Relaxed structures from a DFT study of interstitial C near the interface of SiO2 on 4H-SiC(11-20)

They can include metastable forms and reference structures, such as a clean host or a free molecule. Learned potentials proposed many of the starting structures, and made any amorphous part.

A periodic cell (C80H4O57Si106), relaxed in r2SCAN:
247
Lattice="10.6618 0 0 0 10.0772 0 0.455 0.5969 26.1351" pbc="T T T"
C 8.09 2.116 0.524
Si 2.792 0.161 0.628
C 2.807 2.082 0.597
C 6.408 9.521 0.617
Si 8.109 0.214 0.715
Si 4.559 5.189 0.716
C 4.541 7.08 0.655
C 10.041 7.225 0.741
Si 6.333 7.626 0.663
Si 1.005 2.638 0.781
Si 6.317 2.727 0.771
C 0.922 4.534 0.781
C 6.325 4.599 0.816
Si 9.91 5.356 0.785
C 1.076 9.517 0.76
Si 1.166 7.672 0.889
Si 9.009 2.733 2.141
Si 0.116 0.175 2.228
Si 5.439 0.153 2.165
Si 3.686 2.672 2.192
C 3.675 4.556 2.24
C 7.26 7.111 2.222
Si 9.037 7.774 2.235
C 3.666 9.619 2.198
C 9.004 9.661 2.229
C 5.451 2.041 2.26
C 0.107 2.059 2.271
C 9.017 4.624 2.269
Si 1.902 5.166 2.291
Si 7.238 5.227 2.309
Si 3.71 7.715 2.252
C 1.974 7.036 2.372
C 2.786 2.063 3.746
C 8.124 2.091 3.723
C 6.349 9.619 3.726
Si 2.793 0.17 3.752
Si 8.12 0.198 3.761
Si 1.004 2.683 3.802
Si 6.342 2.685 3.786
C 1.009 4.565 3.821
C 6.341 4.575 3.815
Si 4.57 5.203 3.785
Si 9.902 5.216 3.808
C 4.603 7.102 3.778
C 9.907 7.118 3.784
Si 1.028 7.722 3.827
Si 6.371 7.735 3.768
C 1.02 9.612 3.766
Si 0.127 0.17 5.313
Si 5.458 0.17 5.289
C 0.122 2.062 5.332
C 5.457 2.063 5.319
Si 3.678 2.686 5.299
Si 9.01 2.696 5.296
C 3.681 4.577 5.322
C 9.012 4.583 5.334
Si 1.907 5.206 5.344
Si 7.235 5.211 5.34
C 7.245 7.107 5.314
Si 3.693 7.727 5.316
Si 9.017 7.737 5.319
C 3.683 9.616 5.293
C 9.007 9.628 5.301
C 1.915 7.101 5.351
Si 2.796 0.17 6.84
Si 8.123 0.175 6.844
C 2.791 2.066 6.84
C 8.122 2.069 6.841
C 6.347 9.619 6.834
Si 1.014 2.688 6.87
Si 6.344 2.689 6.86
C 1.018 4.577 6.877
C 6.348 4.579 6.872
Si 4.573 5.209 6.863
Si 9.905 5.212 6.866
C 4.578 7.104 6.853
C 9.908 7.109 6.855
Si 1.024 7.73 6.875
Si 6.352 7.731 6.851
C 1.016 9.618 6.852
C 5.456 2.066 8.397
C 10.786 2.067 8.413
Si 3.678 2.689 8.386
Si 9.01 2.691 8.39
C 3.687 4.579 8.401
C 9.016 4.58 8.397
Si 1.912 5.208 8.411
Si 7.24 5.211 8.405
C 1.913 7.104 8.407
C 7.242 7.106 8.39
Si 3.69 7.729 8.395
Si 9.017 7.733 8.388
C 3.682 9.617 8.374
C 9.012 9.621 8.383
Si 5.457 10.248 8.382
Si 10.79 10.25 8.396
C 2.788 2.064 9.915
C 8.119 2.068 9.929
Si 6.341 2.689 9.944
C 6.356 4.578 9.945
Si 4.58 5.21 9.944
Si 9.912 5.21 9.926
C 4.582 7.102 9.929
C 9.913 7.106 9.922
Si 1.028 7.733 9.94
Si 6.353 7.733 9.927
C 1.016 9.622 9.932
C 6.346 9.621 9.921
Si 2.797 10.244 9.923
Si 8.121 10.25 9.922
Si 1.015 2.688 9.961
C 1.025 4.577 9.95
Si 9.024 7.742 11.444
C 3.675 9.613 11.443
C 5.447 2.07 11.484
C 10.775 2.073 11.524
Si 3.669 2.684 11.455
Si 9.007 2.689 11.466
C 3.7 4.574 11.485
C 9.027 4.579 11.462
Si 1.932 5.204 11.482
Si 7.246 5.214 11.479
C 1.926 7.099 11.471
C 7.252 7.109 11.466
Si 3.705 7.73 11.476
C 9.013 9.625 11.456
Si 5.445 10.248 11.469
Si 10.792 10.252 11.479
C 2.743 2.034 12.934
C 8.089 2.058 12.998
Si 6.327 2.694 13.036
C 1.07 4.597 13.048
C 6.375 4.588 13.04
Si 4.587 5.197 13.046
Si 9.947 5.225 12.961
C 4.583 7.086 13.022
C 9.939 7.11 12.978
Si 1.065 7.743 12.998
Si 6.345 7.758 12.988
C 1.014 9.613 13.006
C 6.338 9.637 12.998
Si 2.808 10.221 13.033
Si 8.096 10.235 12.991
Si 1.024 2.7 13.083
Si 8.994 7.739 14.439
C 5.378 2.05 14.546
Si 3.589 2.576 14.45
Si 8.964 2.713 14.456
C 9.038 4.625 14.495
Si 7.267 5.306 14.525
C 7.272 7.164 14.548
C 3.691 9.636 14.487
C 9.034 9.567 14.487
Si 10.77 10.188 14.536
C 10.708 2.011 14.635
C 3.732 4.47 14.606
Si 2.019 5.252 14.57
C 1.987 7.134 14.569
Si 3.736 7.856 14.555
Si 5.385 10.224 14.57
H 8.508 9.92 15.382
O 2.855 2.111 15.829
O 5.571 2.716 15.842
O 0.996 4.967 15.829
O 10.004 6.987 15.785
O 4.711 7.344 15.827
O 6.214 9.49 15.819
H 2.89 1.142 15.923
O 6.407 5.058 15.891
Si 10.066 5.22 15.9
O 0.697 9.357 15.863
O 8.384 2.362 15.97
Si 4.989 4.263 16.01
Si 0.979 7.765 15.97
Si 6.266 7.855 16
O 10.916 2.417 16.051
Si 9.598 2.798 16.975
O 9.577 4.442 17.234
O 4.349 4.587 17.447
O 1.334 7.29 17.449
O 6.97 7.491 17.429
O 9.554 2.084 18.384
Si 7.12 8.107 18.93
Si 4.5 4.279 19.013
Si 1.601 7.724 18.987
O 8.532 8.916 19.003
O 3.18 8.052 19.056
O 5.764 8.971 19.129
O 3.922 2.831 19.348
O 0.544 8.906 19.326
O 6.064 4.311 19.406
O 3.677 10.422 19.578
Si 4.292 8.972 19.789
O 3.688 5.359 19.887
Si 9.247 2.115 19.968
O 1.341 6.5 20.014
Si 9.773 9.218 20.022
O 7.698 2.43 20.242
O 7.201 7.067 20.158
Si 3.253 1.707 20.258
O 1.654 1.915 20.28
O 9.653 0.665 20.503
Si 6.808 3.688 20.703
O 10.135 3.198 20.766
Si 2.44 5.662 20.868
Si 0.955 2.921 21.334
O 4.424 8.571 21.347
O 1.752 4.32 21.413
O 7.7 4.847 21.366
O 9.697 8.391 21.395
Si 7.166 6.345 21.608
O 3.687 1.708 21.813
O 5.723 3.259 21.795
O 3.009 6.502 22.131
O 5.648 6.381 22.172
Si 4.369 7.344 22.4
Si 4.953 2.169 22.686
O 0.979 2.255 22.819
O 8.108 6.985 22.754
Si 8.977 8.342 22.835
O 5.892 0.905 22.978
O 7.978 9.568 23.139
Si 7.18 0.657 23.926
O 8.06 2.024 23.927
O 4.405 7.929 23.9
O 10.131 8.278 23.972
O 4.489 2.842 24.065
O 10.027 3.767 24.054
Si 0.839 3.115 24.181
O 2.204 4.006 24.346
O 7.58 4.56 24.438
Si 8.628 3.299 24.75
Si 3.617 3.654 25.136
Si 3.955 8.361 25.381
Si 10.296 8.981 25.412
O 6.464 10.469 25.383
O 4.309 5.083 25.528
Si 7.758 5.794 25.508
O 7.441 7.419 25.466
O 0.961 9.957 25.531
O 3.862 9.999 25.486
O 9.14 10.115 25.526
O 0.739 2.448 25.656
H 6.002 2.885 25.741
O 9.369 5.651 25.682
O 2.468 7.747 25.703
H 1.905 5.525 26.045

A periodic cell (C161H8O114Si212, charge +2), relaxed in HSE06:
495
Lattice="10.6618 10.0772 0 -10.6618 10.0772 0 0.455 0.5969 26.1351" pbc="T T T"
C -2.564 12.196 0.549
C 8.094 12.193 0.544
C -4.255 9.525 0.622
C 6.409 9.518 0.619
Si -7.874 10.234 0.644
Si 2.794 10.231 0.636
C -7.87 12.157 0.639
C 2.822 12.153 0.594
Si 4.565 5.183 0.736
C -6.118 7.079 0.664
C 4.542 7.072 0.667
Si -4.326 7.624 0.671
Si 6.336 7.62 0.673
Si -2.552 10.291 0.732
Si 8.109 10.288 0.729
Si 4.565 15.267 0.732
Si 0.998 2.638 0.804
C 0.923 4.534 0.808
C -4.333 4.598 0.839
Si -0.749 5.356 0.807
C -0.62 7.225 0.75
C -9.592 9.515 0.767
C 1.073 9.515 0.763
Si 1.02 12.713 0.777
Si -4.34 12.805 0.786
Si 6.322 12.805 0.786
C 0.931 14.609 0.79
C -4.332 14.674 0.84
Si -0.743 15.43 0.802
C -0.617 17.299 0.752
Si 1.166 7.671 0.907
Si 1.168 17.749 0.903
Si 0.118 0.171 2.238
Si -1.654 2.73 2.154
C -3.396 7.111 2.23
C 7.267 7.107 2.231
Si -1.621 7.773 2.242
C -6.993 9.616 2.209
C 3.67 9.615 2.204
C -1.652 9.66 2.242
C 9.008 9.657 2.241
Si -5.22 10.226 2.171
Si 0.121 10.249 2.232
Si 5.444 10.224 2.167
Si -6.976 12.746 2.21
Si 3.694 12.744 2.191
Si -1.645 12.807 2.15
Si -1.62 17.848 2.242
C 0.101 2.054 2.289
C -1.642 4.621 2.286
C 3.678 4.552 2.257
Si -3.418 5.227 2.323
Si 1.906 5.163 2.306
Si -6.947 7.713 2.256
Si 3.715 7.711 2.257
C -5.21 12.114 2.272
C 0.115 12.133 2.269
C 5.456 12.112 2.27
C 3.68 14.628 2.25
C -1.638 14.698 2.283
Si 1.909 15.239 2.296
Si -3.415 15.302 2.323
C 1.98 7.032 2.386
C 1.981 17.108 2.382
C -4.308 9.617 3.733
C 6.354 9.615 3.73
C 2.791 12.135 3.745
C -2.533 12.165 3.731
C 8.126 12.164 3.733
Si 1.007 2.679 3.809
C -4.316 4.572 3.824
C 1.013 4.56 3.833
Si -0.753 5.214 3.815
Si 4.576 5.199 3.789
C -6.051 7.099 3.78
C -0.748 7.115 3.79
C 4.612 7.098 3.781
Si -4.285 7.733 3.769
Si 1.033 7.72 3.83
Si 6.378 7.731 3.768
C -9.637 9.608 3.774
C 1.025 9.609 3.77
Si -7.865 10.244 3.758
Si 2.798 10.243 3.751
Si -2.539 10.273 3.766
Si 8.123 10.272 3.765
C -7.874 12.135 3.761
Si -4.315 12.758 3.79
Si 1.011 12.757 3.795
Si 6.346 12.759 3.789
C -4.316 14.648 3.825
C 1.015 14.637 3.825
Si -0.751 15.291 3.812
Si 4.576 15.277 3.785
C -0.746 17.191 3.789
Si 1.035 17.796 3.828
Si 0.132 0.167 5.312
C 0.126 2.057 5.339
Si -1.646 2.693 5.296
C -1.644 4.579 5.34
C 3.688 4.572 5.326
Si -3.418 5.208 5.338
Si 1.915 5.202 5.344
C -3.407 7.104 5.314
C 7.256 7.103 5.313
Si -6.961 7.723 5.308
Si -1.638 7.733 5.317
Si 3.701 7.722 5.307
C -6.973 9.611 5.3
C -1.649 9.624 5.305
C 3.689 9.611 5.294
C 9.014 9.624 5.304
Si -5.199 10.243 5.287
Si 0.132 10.244 5.306
Si 5.463 10.243 5.283
C -5.2 12.135 5.325
C 0.126 12.134 5.326
C 5.461 12.135 5.321
Si -6.978 12.759 5.301
Si -1.646 12.77 5.293
Si 3.685 12.759 5.289
C 3.688 14.649 5.321
C -1.643 14.656 5.337
Si -3.418 15.284 5.338
Si 1.916 15.28 5.337
Si -1.637 17.811 5.315
C 1.925 7.097 5.353
C 1.925 17.175 5.352
C -6.072 7.099 6.843
C 4.59 7.098 6.841
Si -4.299 7.726 6.84
Si 6.363 7.726 6.838
C -4.308 9.615 6.835
C 1.024 9.613 6.848
C 6.355 9.614 6.83
Si -7.861 10.243 6.837
Si -2.534 10.248 6.838
Si 2.801 10.243 6.829
Si 8.13 10.25 6.837
C -7.864 12.137 6.844
C -2.535 12.142 6.843
C 2.796 12.137 6.831
C 8.128 12.143 6.842
Si 1.021 12.763 6.85
Si 4.584 15.282 6.849
Si 1.021 2.684 6.867
C -4.306 4.574 6.87
C 1.026 4.572 6.879
Si -0.748 5.208 6.861
Si 4.582 5.204 6.853
C -0.743 7.105 6.855
Si 1.032 7.725 6.865
C -9.638 9.614 6.854
Si -4.312 12.762 6.855
Si 6.353 12.763 6.851
C -4.306 14.651 6.871
C 1.026 14.65 6.872
Si -0.747 15.287 6.856
C -0.742 17.182 6.852
Si 1.033 17.804 6.866
C 0.133 2.063 8.413
Si -1.642 2.689 8.381
C -1.635 4.577 8.395
C 3.696 4.571 8.395
Si -3.409 5.207 8.391
Si 1.922 5.203 8.401
C -3.405 7.102 8.38
C 1.927 7.099 8.397
C 7.258 7.102 8.377
Si -6.96 7.724 8.37
Si -1.632 7.727 8.381
Si 3.701 7.721 8.366
C -6.972 9.611 8.38
C -1.644 9.617 8.381
C 3.691 9.61 8.37
C 9.02 9.618 8.377
Si -5.198 10.244 8.373
Si 0.132 10.245 8.376
Si 5.466 10.244 8.366
C -5.198 12.138 8.4
C 0.128 12.139 8.393
C 5.464 12.138 8.392
Si -6.975 12.76 8.377
Si -1.645 12.766 8.378
Si 3.69 12.761 8.359
C 3.695 14.649 8.389
C -1.637 14.652 8.391
Si -3.411 15.285 8.389
Si 1.924 15.286 8.391
C 1.927 17.179 8.399
Si -1.632 17.807 8.375
Si 0.134 20.325 8.386
C -4.295 4.574 9.933
C 1.038 4.574 9.946
Si -0.737 5.206 9.917
Si 4.592 5.2 9.921
C -6.063 7.096 9.899
C -0.731 7.103 9.918
C 4.602 7.093 9.893
Si -4.289 7.724 9.906
Si 1.04 7.722 9.919
Si 6.373 7.727 9.901
C -9.64 9.62 9.931
C -4.31 9.615 9.918
C 1.022 9.616 9.92
C 6.354 9.616 9.91
Si -7.863 10.241 9.914
Si -2.537 10.243 9.909
Si 2.8 10.237 9.899
Si 8.13 10.249 9.905
C -7.861 12.132 9.913
C -2.537 12.139 9.931
C 2.794 12.131 9.891
C 8.127 12.142 9.923
Si -4.312 12.763 9.934
Si 1.026 12.768 9.907
Si 6.354 12.764 9.926
C -4.294 14.65 9.934
C 1.036 14.653 9.936
Si -0.738 15.289 9.904
Si 4.595 15.281 9.914
C -0.73 17.18 9.911
Si 1.04 17.808 9.923
Si 1.023 2.686 9.95
C -3.374 7.103 11.439
C 1.944 7.097 11.449
C 7.291 7.104 11.435
Si -6.948 7.713 11.422
Si -1.604 7.728 11.449
Si 3.718 7.704 11.412
C 3.69 9.596 11.44
C 9.015 9.624 11.443
Si -5.21 10.247 11.448
Si 0.126 10.246 11.439
Si 5.454 10.249 11.437
Si -6.979 12.752 11.439
Si -1.648 12.773 11.446
Si 3.688 12.755 11.402
C -1.621 14.655 11.448
Si -3.4 15.288 11.449
Si -1.605 17.819 11.433
C 0.122 2.079 11.515
Si -1.649 2.692 11.455
C -1.618 4.579 11.454
C 3.71 4.557 11.466
Si -3.396 5.205 11.456
Si 1.942 5.201 11.472
C -6.974 9.602 11.457
C -1.647 9.623 11.454
C -5.191 12.14 11.493
C 5.454 12.14 11.474
C 0.117 12.15 11.471
C 3.703 14.635 11.456
Si 1.945 15.292 11.453
C 1.937 17.179 11.46
Si 0.13 20.335 11.466
C -6.009 7.033 12.898
C 4.668 7.03 12.887
Si -4.272 7.733 12.944
Si 6.394 7.744 12.937
C -7.911 12.109 12.923
C 2.747 12.097 12.891
Si 1.069 12.812 12.916
Si -0.7 15.323 12.928
C -4.28 4.569 13.012
Si -0.7 5.224 12.963
Si 4.609 5.154 13.002
C -0.694 7.112 12.996
Si 1.093 7.715 12.992
C -4.345 9.629 12.986
C 1.02 9.609 12.98
C 6.314 9.631 12.975
Si -7.888 10.228 12.987
Si -2.571 10.22 12.979
Si 2.793 10.213 12.965
Si 8.091 10.239 12.964
C -2.52 12.13 13.039
C 8.092 12.13 12.988
Si -4.315 12.76 13.047
Si 6.342 12.767 13.023
C -4.268 14.644 13.018
C 1.081 14.685 13.038
Si 4.604 15.236 12.993
C -0.702 17.194 12.98
Si 1.082 17.822 13.005
C 1.008 19.694 13.006
Si 1.028 2.721 13.061
C 1.099 4.62 13.051
Si -1.675 2.732 14.437
Si -6.806 7.667 14.397
Si 3.882 7.676 14.379
C 8.992 9.578 14.444
Si -7.076 12.665 14.442
Si 3.594 12.677 14.396
C -1.616 4.613 14.471
Si -3.37 5.293 14.487
C -3.395 7.157 14.492
C 2.099 7.202 14.517
C 7.272 7.168 14.5
Si -1.636 7.676 14.516
C -6.95 9.509 14.486
C 3.729 9.52 14.473
C -1.669 9.557 14.466
Si 0.055 10.094 14.457
Si 10.707 10.227 14.501
C 0.144 12.087 14.532
C 5.365 12.118 14.549
Si -1.655 12.876 14.457
C -1.605 14.711 14.467
Si -3.379 15.398 14.47
C 2.062 17.258 14.547
Si -1.637 17.817 14.478
C 0.071 2.045 14.589
C 3.759 4.495 14.61
Si 2.009 5.319 14.598
Si -5.215 10.203 14.572
Si 5.458 10.223 14.557
C -5.283 12.106 14.573
C 3.718 14.565 14.586
Si 1.991 15.384 14.599
H -2.147 9.913 15.385
H 8.498 9.943 15.351
H 2.888 12.137 15.581
O -5.901 7.253 15.725
O 4.78 7.259 15.718
H -7.752 12.158 15.652
O -4.231 4.998 15.842
O 0.975 5.068 15.821
O -0.947 6.926 15.84
O -7.601 9.463 15.795
O -4.451 9.454 15.823
O 0.592 9.459 15.845
O 3.068 9.484 15.778
O 6.206 9.479 15.818
C 0.56 12.279 15.789
O 0.906 15.012 15.816
O -0.905 17.064 15.794
O 0.563 19.547 15.85
Si -0.634 5.314 15.906
O -5.138 12.746 15.873
O 5.458 12.757 15.853
O -4.138 15.013 15.875
Si -0.652 15.476 15.855
O 0.346 2.445 15.972
Si -4.367 7.805 15.964
Si 6.302 7.843 15.974
Si 1.822 8.383 15.95
O 8.469 12.421 15.959
O -2.203 12.507 16.005
Si -5.632 14.337 16.004
Si 4.993 14.349 15.99
Si 1.778 18.487 15.966
Si -0.962 2.814 16.937
O 0.715 12.371 16.917
O -1.049 4.433 17.206
O -1.285 14.795 17.24
O 1.688 7.589 17.327
Si -1.92 13.362 17.298
O 1.639 17.685 17.349
O -3.725 7.457 17.409
O 6.932 7.507 17.43
O 4.353 14.662 17.42
O 4.504 4.568 17.479
O -0.948 2.088 18.339
O -1.958 12.599 18.617
Si 1.754 7.735 18.935
Si -3.507 8.079 18.901
Si 7.148 8.125 18.934
O -2.063 8.829 18.933
O 8.588 8.866 18.996
Si -6.067 14.274 19.044
Si 4.534 14.35 18.993
Si 1.703 17.894 18.953
O -4.81 9.013 19.126
O 3.317 8.032 19.2
O -7.384 8.057 19.22
O 5.843 9.051 19.183
O 0.619 8.824 19.328
O -6.838 12.914 19.307
O 4.01 12.872 19.28
O 0.602 19.019 19.332
O 6.089 14.433 19.385
O -4.505 14.07 19.453
O -6.89 10.448 19.569
O 3.664 10.431 19.618
O 1.477 6.384 19.782
Si -6.256 9.019 19.845
O 1.366 16.577 19.838
Si -1.338 2.147 19.905
O 3.894 5.339 19.919
Si 4.38 9.035 19.87
Si -0.831 9.205 19.929
O 3.679 15.38 19.861
Si -0.843 19.311 20.01
O 7.186 7.026 20.112
O -3.459 7.053 20.128
O -0.914 10.801 20.125
O 7.777 12.587 20.108
O 1.707 12.122 20.25
Si -1.574 12.229 20.183
O 1.656 1.859 20.315
Si -7.41 11.767 20.263
Si 3.294 11.83 20.255
O 9.644 10.762 20.453
O -0.469 3.219 20.739
Si 6.868 13.791 20.654
Si 2.548 5.653 20.77
O -0.531 13.288 20.758
Si 2.434 15.802 20.791
O -3.004 12.367 20.878
Si -3.908 13.711 20.934
Si 1.004 2.945 21.324
O 1.858 4.316 21.328
Si 0.975 13.081 21.32
O -2.936 4.873 21.356
O -0.955 8.588 21.397
O -6.078 8.662 21.405
O 4.528 8.678 21.432
O 1.684 14.521 21.406
O -3.006 14.942 21.402
O -0.916 18.521 21.404
Si -3.481 6.365 21.592
Si -3.505 16.46 21.6
O 5.813 13.298 21.746
O -6.961 11.766 21.808
O 3.719 11.864 21.805
O 3.018 6.589 22.006
O -5.098 13.482 21.959
O 3.026 16.698 22.003
O -4.993 6.401 22.173
O 5.652 6.431 22.176
Si -6.258 7.389 22.389
Si 4.375 7.392 22.399
O -2.512 7.044 22.684
Si 5.002 12.281 22.68
O -2.537 17.109 22.706
O 1.016 2.333 22.825
Si -1.679 8.413 22.825
Si -5.772 12.256 22.761
O 0.995 12.397 22.791
Si -1.662 18.458 22.829
O 5.897 10.999 23.01
O -4.756 11.053 23.009
O 7.994 9.594 23.148
O -2.698 9.607 23.16
O -6.281 7.911 23.91
O 4.362 7.896 23.921
Si 7.189 10.744 23.948
O -0.533 8.316 23.965
Si -3.48 10.772 23.958
O -2.573 12.114 23.975
O 8.064 12.109 23.961
O 4.534 12.988 24.039
O -0.528 18.367 23.981
O -0.64 3.775 24.076
O -0.621 13.855 24.074
Si 0.84 3.155 24.202
O -6.282 12.825 24.157
Si 0.856 13.217 24.182
O 2.189 4.062 24.395
O 2.226 14.093 24.355
O -3.078 4.566 24.465
O -3.07 14.638 24.467
Si -2.031 3.306 24.778
Si -2.011 13.392 24.791
Si 3.641 13.741 25.136
Si 3.582 3.662 25.192
Si 3.944 8.349 25.4
Si -6.713 8.355 25.392
Si -0.364 8.986 25.421
O -4.191 10.487 25.41
O 6.476 10.467 25.404
Si -0.364 19.06 25.425
Si -2.898 5.791 25.537
O -3.219 7.409 25.481
O 7.443 7.407 25.483
O -6.801 9.99 25.508
O 3.863 9.984 25.502
O -1.519 10.114 25.549
O 9.141 10.111 25.545
Si -2.898 15.867 25.537
O 4.323 5.067 25.555
O 0.962 9.957 25.556
O 0.761 12.53 25.647
O 4.316 15.166 25.55
O 0.958 20.036 25.561
O 0.748 2.462 25.665
O -1.29 5.645 25.709
O 2.46 7.74 25.727
O -1.29 15.716 25.709
O 2.464 17.823 25.72
H -4.655 12.972 25.751
H 6.006 12.967 25.754
H 1.901 5.527 26.07
H 1.91 15.605 26.054
